Relaxed structures: Ag6SeO6

Biaxial strain was applied to Ag6SeO6 in the (11-20) plane. Positive strain is tensile. Indices refer to the conventional cell of the ordered crystal (R-3). The atoms and the rest of the lattice relaxed, so that the only stress is the imposed one.

Ag6SeO6 (R-3), relaxed in HSE06 (VASP) (doubtful: it relaxed to a cell whose proportions differ from the given one's by over 8%):
{"group": "R-3", "cell": {"a": 9.538, "c": 7.0}, "sites": [["Ag", "18f", 0.0701, 0.4869, 0.3188], ["O", "18f", 0.0807, 0.1773, 0.1536], ["Se", "3a", 0, 0, 0]]}

Ag6SeO6 (R-3), -2% biaxial strain in the (11-20) plane, relaxed in r2SCAN (VASP):
{"group": "P-1", "cell": {"a": 5.912, "b": 6.091, "c": 6.095, "alpha": 110.37, "beta": 107.53, "gamma": 107.2}, "sites": [["Ag", "2i", 0.1732, 0.2757, 0.634], ["Ag", "2i", 0.2764, 0.6278, 0.1768], ["Ag", "2i", 0.3648, 0.8181, 0.719], ["O", "2i", 0.0043, 0.2761, 0.2546], ["O", "2i", 0.2488, 0.9946, 0.2626], ["O", "2i", 0.2697, 0.2388, 0.9925], ["Se", "1a", 0, 0, 0]]}

Ag6SeO6 (R-3), -2% biaxial strain in the (11-20) plane, relaxed in PBEsol (VASP):
{"group": "P-1", "cell": {"a": 5.922, "b": 6.1, "c": 6.108, "alpha": 111.2, "beta": 108.52, "gamma": 107.88}, "sites": [["Ag", "2i", 0.1744, 0.2792, 0.6439], ["Ag", "2i", 0.2796, 0.637, 0.1799], ["Ag", "2i", 0.3567, 0.8185, 0.7169], ["O", "2i", 0.0126, 0.2807, 0.2679], ["O", "2i", 0.2614, 0.0032, 0.2688], ["O", "2i", 0.2752, 0.2529, 0.0035], ["Se", "1a", 0, 0, 0]]}

Ag6SeO6 (R-3), -2% biaxial strain in the (11-20) plane, relaxed in HSE06 (VASP):
{"group": "P-1", "cell": {"a": 5.862, "b": 6.023, "c": 6.025, "alpha": 108.09, "beta": 105.02, "gamma": 105.65}, "sites": [["Ag", "2i", 0.1663, 0.6167, 0.2652], ["Ag", "2i", 0.2677, 0.1669, 0.61], ["Ag", "2i", 0.3818, 0.7279, 0.8235], ["O", "2i", 0.0124, 0.7576, 0.739], ["O", "2i", 0.2375, 0.2471, 0.9763], ["O", "2i", 0.2553, 0.9753, 0.2265], ["Se", "1a", 0, 0, 0]]}

Ag6SeO6 (R-3), -1% biaxial strain in the (11-20) plane, relaxed in r2SCAN (VASP):
{"group": "P-1", "cell": {"a": 5.972, "b": 6.063, "c": 6.063, "alpha": 109.15, "beta": 107.7, "gamma": 107.57}, "sites": [["Ag", "2i", 0.1744, 0.2755, 0.6314], ["Ag", "2i", 0.2758, 0.6282, 0.1762], ["Ag", "2i", 0.368, 0.8214, 0.722], ["O", "2i", 0.001, 0.7291, 0.7497], ["O", "2i", 0.2473, 0.9941, 0.2639], ["O", "2i", 0.2676, 0.2422, 0.9929], ["Se", "1a", 0, 0, 0]]}

Ag6SeO6 (R-3), -1% biaxial strain in the (11-20) plane, relaxed in PBEsol (VASP):
{"group": "P-1", "cell": {"a": 5.983, "b": 6.072, "c": 6.074, "alpha": 109.99, "beta": 108.61, "gamma": 108.37}, "sites": [["Ag", "2i", 0.1753, 0.279, 0.641], ["Ag", "2i", 0.279, 0.6375, 0.178], ["Ag", "2i", 0.3594, 0.8214, 0.7193], ["O", "2i", 0.0075, 0.2757, 0.2633], ["O", "2i", 0.2601, 0.003, 0.2697], ["O", "2i", 0.273, 0.2559, 0.0029], ["Se", "1a", 0, 0, 0]]}

Ag6SeO6 (R-3), -1% biaxial strain in the (11-20) plane, relaxed in HSE06 (VASP):
{"group": "P-1", "cell": {"a": 5.921, "b": 6.002, "c": 6.004, "alpha": 106.94, "beta": 105.36, "gamma": 105.74}, "sites": [["Ag", "2i", 0.1669, 0.6139, 0.2646], ["Ag", "2i", 0.266, 0.1674, 0.6106], ["Ag", "2i", 0.3855, 0.732, 0.8278], ["O", "2i", 0.0184, 0.7617, 0.7445], ["O", "2i", 0.2361, 0.2488, 0.9766], ["O", "2i", 0.2525, 0.9758, 0.2303], ["Se", "1a", 0, 0, 0]]}

Ag6SeO6 (R-3), +1% biaxial strain in the (11-20) plane, relaxed in r2SCAN (VASP):
{"group": "P-1", "cell": {"a": 6.002, "b": 6.003, "c": 6.093, "alpha": 108.24, "beta": 108.14, "gamma": 106.65}, "sites": [["Ag", "2i", 0.1752, 0.629, 0.2748], ["Ag", "2i", 0.2725, 0.1732, 0.6253], ["Ag", "2i", 0.3741, 0.725, 0.8233], ["O", "2i", 0.0061, 0.7511, 0.7361], ["O", "2i", 0.2411, 0.2604, 0.9881], ["O", "2i", 0.2673, 0.9922, 0.2437], ["Se", "1a", 0, 0, 0]]}

Ag6SeO6 (R-3), +1% biaxial strain in the (11-20) plane, relaxed in PBEsol (VASP):
{"group": "P-1", "cell": {"a": 6.014, "b": 6.014, "c": 6.104, "alpha": 108.99, "beta": 109.15, "gamma": 107.55}, "sites": [["Ag", "2i", 0.1742, 0.276, 0.6351], ["Ag", "2i", 0.2779, 0.6349, 0.177], ["Ag", "2i", 0.3617, 0.825, 0.7221], ["O", "2i", 0.0017, 0.272, 0.2574], ["O", "2i", 0.2616, 0.002, 0.2687], ["O", "2i", 0.2658, 0.2542, 0.9975], ["Se", "1a", 0, 0, 0]]}

Ag6SeO6 (R-3), +1% biaxial strain in the (11-20) plane, relaxed in HSE06 (VASP):
{"group": "P-1", "cell": {"a": 5.957, "b": 5.957, "c": 6.041, "alpha": 105.88, "beta": 106.11, "gamma": 104.54}, "sites": [["Ag", "2i", 0.1638, 0.2616, 0.6076], ["Ag", "2i", 0.2649, 0.6084, 0.1677], ["Ag", "2i", 0.3884, 0.8319, 0.7368], ["O", "2i", 0.0241, 0.7478, 0.7675], ["O", "2i", 0.238, 0.9766, 0.2477], ["O", "2i", 0.2449, 0.2302, 0.9708], ["Se", "1a", 0, 0, 0]]}

Ag6SeO6 (R-3), +2% biaxial strain in the (11-20) plane, relaxed in r2SCAN (VASP):
{"group": "P-1", "cell": {"a": 5.972, "b": 5.972, "c": 6.153, "alpha": 108.44, "beta": 108.51, "gamma": 105.36}, "sites": [["Ag", "2i", 0.1713, 0.2699, 0.6219], ["Ag", "2i", 0.2747, 0.6233, 0.1779], ["Ag", "2i", 0.3707, 0.8248, 0.7256], ["O", "2i", 0.0096, 0.7306, 0.7585], ["O", "2i", 0.2521, 0.9946, 0.2624], ["O", "2i", 0.2552, 0.2366, 0.9829], ["Se", "1a", 0, 0, 0]]}

Ag6SeO6 (R-3), +2% biaxial strain in the (11-20) plane, relaxed in PBEsol (VASP):
{"group": "P-1", "cell": {"a": 5.983, "b": 5.986, "c": 6.164, "alpha": 109.23, "beta": 109.5, "gamma": 106.29}, "sites": [["Ag", "2i", 0.1725, 0.2736, 0.6324], ["Ag", "2i", 0.2773, 0.6317, 0.1777], ["Ag", "2i", 0.3614, 0.8262, 0.7226], ["O", "2i", 0.0005, 0.2733, 0.2558], ["O", "2i", 0.2611, 0.2496, 0.9929], ["O", "2i", 0.2643, 0.0015, 0.2669], ["Se", "1a", 0, 0, 0]]}

Ag6SeO6 (R-3), +2% biaxial strain in the (11-20) plane, relaxed in HSE06 (VASP):
{"group": "P-1", "cell": {"a": 5.935, "b": 5.936, "c": 6.101, "alpha": 105.99, "beta": 106.44, "gamma": 103.33}, "sites": [["Ag", "2i", 0.1604, 0.2588, 0.6044], ["Ag", "2i", 0.2651, 0.6056, 0.167], ["Ag", "2i", 0.3881, 0.8315, 0.7384], ["O", "2i", 0.0245, 0.7462, 0.7691], ["O", "2i", 0.2398, 0.2263, 0.9659], ["O", "2i", 0.2415, 0.9764, 0.2451], ["Se", "1a", 0, 0, 0]]}

Ag6SeO6 (R-3), +2% biaxial strain in the (11-20) plane, other dimensions held, relaxed in r2SCAN (VASP):
{"group": "P-1", "cell": {"a": 6.075, "b": 6.075, "c": 6.153, "alpha": 108.15, "beta": 108.15, "gamma": 106.83}, "sites": [["Ag", "2i", 0.1742, 0.6287, 0.2705], ["Ag", "2i", 0.2687, 0.173, 0.6255], ["Ag", "2i", 0.374, 0.7293, 0.825], ["O", "2i", 0.0067, 0.7487, 0.7429], ["O", "2i", 0.2446, 0.2544, 0.9884], ["O", "2i", 0.2606, 0.9925, 0.2473], ["Se", "1a", 0, 0, 0]]}

Ag6SeO6 (R-3), +2% biaxial strain in the (11-20) plane, other dimensions held, relaxed in PBEsol (VASP):
{"group": "P-1", "cell": {"a": 6.085, "b": 6.085, "c": 6.164, "alpha": 109.03, "beta": 109.03, "gamma": 107.7}, "sites": [["Ag", "2i", 0.173, 0.6389, 0.2751], ["Ag", "2i", 0.2735, 0.173, 0.6362], ["Ag", "2i", 0.3641, 0.725, 0.8256], ["O", "2i", 0.0015, 0.2644, 0.2615], ["O", "2i", 0.2581, 0.2594, 0.9978], ["O", "2i", 0.265, 0.0019, 0.2614], ["Se", "1a", 0, 0, 0]]}

Ag6SeO6 (R-3), +2% biaxial strain in the (11-20) plane, other dimensions held, relaxed in HSE06 (VASP):
{"group": "P-1", "cell": {"a": 6.025, "b": 6.025, "c": 6.101, "alpha": 105.97, "beta": 105.97, "gamma": 104.67}, "sites": [["Ag", "2i", 0.1624, 0.6112, 0.2589], ["Ag", "2i", 0.2578, 0.1598, 0.608], ["Ag", "2i", 0.3914, 0.7395, 0.8388], ["O", "2i", 0.0243, 0.7602, 0.7592], ["O", "2i", 0.2333, 0.239, 0.9711], ["O", "2i", 0.2453, 0.9758, 0.2359], ["Se", "1a", 0, 0, 0]]}
